Relaxed crystal structures

LiVI3 (R3c), relaxed in PBE:
{"group": "R3c", "cell": {"a": 7.253, "c": 19.712}, "sites": [["V", "6a", 0, 0, 0.002], ["Li", "6a", 0, 0, 0.3206], ["I", "18b", 0.653, 0.0091, 0.2475]]}

ZrVCoAl (F-43m), relaxed in PBE:
{"group": "F-43m", "cell": {"a": 6.253}, "sites": [["Al", "4a", 0, 0, 0], ["Zr", "4b", 0.5, 0.5, 0.5], ["Co", "4c", 0.25, 0.25, 0.25], ["V", "4d", 0.75, 0.75, 0.75]]}

NbVRuAl (F-43m), relaxed in PBE:
{"group": "F-43m", "cell": {"a": 6.243}, "sites": [["Al", "4a", 0, 0, 0], ["Nb", "4b", 0.5, 0.5, 0.5], ["Ru", "4c", 0.25, 0.25, 0.25], ["V", "4d", 0.75, 0.75, 0.75]]}

TiVRhAl (F-43m), relaxed in PBE:
{"group": "F-43m", "cell": {"a": 6.175}, "sites": [["Al", "4a", 0, 0, 0], ["Ti", "4b", 0.5, 0.5, 0.5], ["Rh", "4c", 0.25, 0.25, 0.25], ["V", "4d", 0.75, 0.75, 0.75]]}

HfVRhAl (F-43m), relaxed in PBE:
{"group": "F-43m", "cell": {"a": 6.357}, "sites": [["Al", "4a", 0, 0, 0], ["Hf", "4b", 0.5, 0.5, 0.5], ["Rh", "4c", 0.25, 0.25, 0.25], ["V", "4d", 0.75, 0.75, 0.75]]}

HfVCoAl (F-43m), relaxed in PBE:
{"group": "F-43m", "cell": {"a": 6.226}, "sites": [["Al", "4a", 0, 0, 0], ["Hf", "4b", 0.5, 0.5, 0.5], ["Co", "4c", 0.25, 0.25, 0.25], ["V", "4d", 0.75, 0.75, 0.75]]}
